Relaxed structures from a DFT study of the gas-phase reaction MoF6 + cyclo[NHSiH2NHSiH2] → Mo(NHSiH2NHSiH2F)F5; second reactant: a molecular model of a silazane ring of two Si, surface modeled: silicon nitride

They can include metastable forms and fragments. Learned potentials proposed many of the starting structures.

A free molecule (6 F, 6 H, 1 Mo, 2 N and 2 Si atoms, singlet), relaxed in ωB97X-D3(BJ):
17
pbc="F F F"
Mo -1.357 0.932 1.283
F -1.611 -0.223 2.699
F -3.146 1.178 0.955
F -1.563 2.235 2.584
F 0.448 1.246 1.514
F -1.12 1.749 -0.353
N -1.133 -0.718 0.4
H -1.23 -1.576 0.933
Si -0.484 -0.902 -1.255
H -1.509 -0.426 -2.203
H -0.237 -2.359 -1.353
N 0.969 -0.028 -1.446
H 0.89 0.882 -1.879
Si 2.428 -0.384 -0.615
H 3.058 0.848 -0.105
H 2.1 -1.377 0.433
F 3.496 -1.076 -1.591

The reactants' complex (6 F, 6 H, 1 Mo, 2 N and 2 Si atoms, singlet), relaxed in ωB97X-D3(BJ):
17
pbc="F F F"
Mo -1.167 -0.748 -1.279
F -2.961 -1.099 -1.078
F 0.235 -1.971 -1.178
F -1.536 -1.818 -2.725
F -1.841 0.973 -1.037
F -1.268 -1.177 0.535
F -0.266 0.157 -2.638
N 0.471 0.375 -0.264
H 0.93 0.842 -1.041
Si 0.014 1.505 1.076
H -1.383 1.417 1.531
H 0.357 2.892 0.686
N 1.169 0.675 2.049
H 1.351 0.708 3.037
Si 1.612 -0.483 0.85
H 1.301 -1.882 1.177
H 2.983 -0.366 0.299
